Relaxed crystal structures

TbPtGe (Pnma), relaxed in PBE:
{"group": "Pnma", "cell": {"a": 7.081, "b": 4.392, "c": 7.647}, "sites": [["Tb", "4c", 0.003, 0.25, 0.7038], ["Pt", "4c", 0.2954, 0.25, 0.4161], ["Ge", "4c", 0.1892, 0.25, 0.0885]]}

TbPd2Ge (Pnma), relaxed in PBE:
{"group": "Pnma", "cell": {"a": 7.437, "b": 7.135, "c": 5.625}, "sites": [["Tb", "4c", 0.0284, 0.25, 0.145], ["Pd", "8d", 0.1817, 0.0517, 0.5876], ["Ge", "4c", 0.3799, 0.25, 0.856]]}

TbAuGe (P63mc), relaxed in PBE:
{"group": "P6_3mc", "cell": {"a": 4.478, "c": 7.382}, "sites": [["Tb", "2a", 0, 0, 0], ["Au", "2b", "1/3", "2/3", 0.2867], ["Ge", "2b", "1/3", "2/3", 0.7084]]}

TbPt2Ge (Pnma), relaxed in PBE:
{"group": "Pnma", "cell": {"a": 7.426, "b": 7.108, "c": 5.656}, "sites": [["Tb", "4c", 0.0268, 0.25, 0.1421], ["Pt", "8d", 0.1872, 0.0511, 0.5828], ["Ge", "4c", 0.382, 0.25, 0.86]]}

TbRuGe (Pnma), relaxed in PBE:
{"group": "Pnma", "cell": {"a": 7.079, "b": 4.455, "c": 7.232}, "sites": [["Tb", "4c", 1.0169, 0.25, 0.6911], ["Ru", "4c", 0.3461, 0.25, 0.4358], ["Ge", "4c", 0.201, 0.25, 0.1065]]}

TbRhPtGe (Pna21), relaxed in PBE:
{"group": "Pna2_1", "cell": {"a": 7.336, "b": 5.582, "c": 7.086}, "sites": [["Tb", "4a", 0.0242, 0.1378, 0.25], ["Pt", "4a", 0.1823, 0.6026, 0.064], ["Rh", "4a", 0.1781, 0.5857, 0.4633], ["Ge", "4a", 0.382, 0.8622, 0.2727]]}

TbPdAuGe (Pna21), relaxed in PBE:
{"group": "Pna2_1", "cell": {"a": 7.93, "b": 5.518, "c": 7.144}, "sites": [["Tb", "4a", 0.045, 0.1429, 0.25], ["Pd", "4a", 0.1791, 0.5934, 0.0261], ["Au", "4a", 0.2004, 0.6072, 0.4325], ["Ge", "4a", 0.3945, 0.8528, 0.215]]}

Tb2Pt3AuGe2 (P21), no spin, relaxed in PBE:
{"group": "P2_1", "cell": {"a": 7.597, "b": 7.137, "c": 5.627, "beta": 89.38}, "sites": [["Tb", "2a", 0.0347, 0.237, 0.1399], ["Tb", "2a", 0.5339, 0.25, 0.3545], ["Pt", "2a", 0.1874, 0.0407, 0.5886], ["Pt", "2a", 0.6899, 0.032, 0.9253], ["Au", "2a", 0.1981, 0.4407, 0.5838], ["Pt", "2a", 0.6841, 0.4341, 0.9063], ["Ge", "2a", 0.3916, 0.2242, 0.861], ["Ge", "2a", 0.8853, 0.2393, 0.6476]]}

TbNiPtGe (Pna21), relaxed in PBE:
{"group": "Pna2_1", "cell": {"a": 7.292, "b": 5.677, "c": 6.815}, "sites": [["Tb", "4a", 0.0192, 0.1459, 0.25], ["Pt", "4a", 0.1841, 0.5444, 0.0362], ["Ni", "4a", 0.1617, 0.6215, 0.4205], ["Ge", "4a", 0.3704, 0.857, 0.2021]]}

TbNiPtGe (P21/c), no spin, relaxed in PBE:
{"group": "P2_1/c", "cell": {"a": 6.801, "b": 5.597, "c": 7.334, "beta": 89.14}, "sites": [["Tb", "4e", 0.2452, 0.1479, 0.0281], ["Ni", "4e", 0.0573, 0.5917, 0.1696], ["Pt", "4e", 0.4461, 0.5771, 0.1875], ["Ge", "4e", 0.2253, 0.853, 0.3761]]}

Tb3Pd4Ge4 (Immm), relaxed in PBE:
{"group": "Immm", "cell": {"a": 14.05, "b": 7.116, "c": 4.198}, "sites": [["Tb", "2d", 0.5, 0, 0.5], ["Tb", "4e", 0.1263, 0, 0], ["Pd", "8n", 0.3242, 0.2008, 0], ["Ge", "4f", 0.2176, 0.5, 0], ["Ge", "4h", 0, 0.1886, 0.5]]}
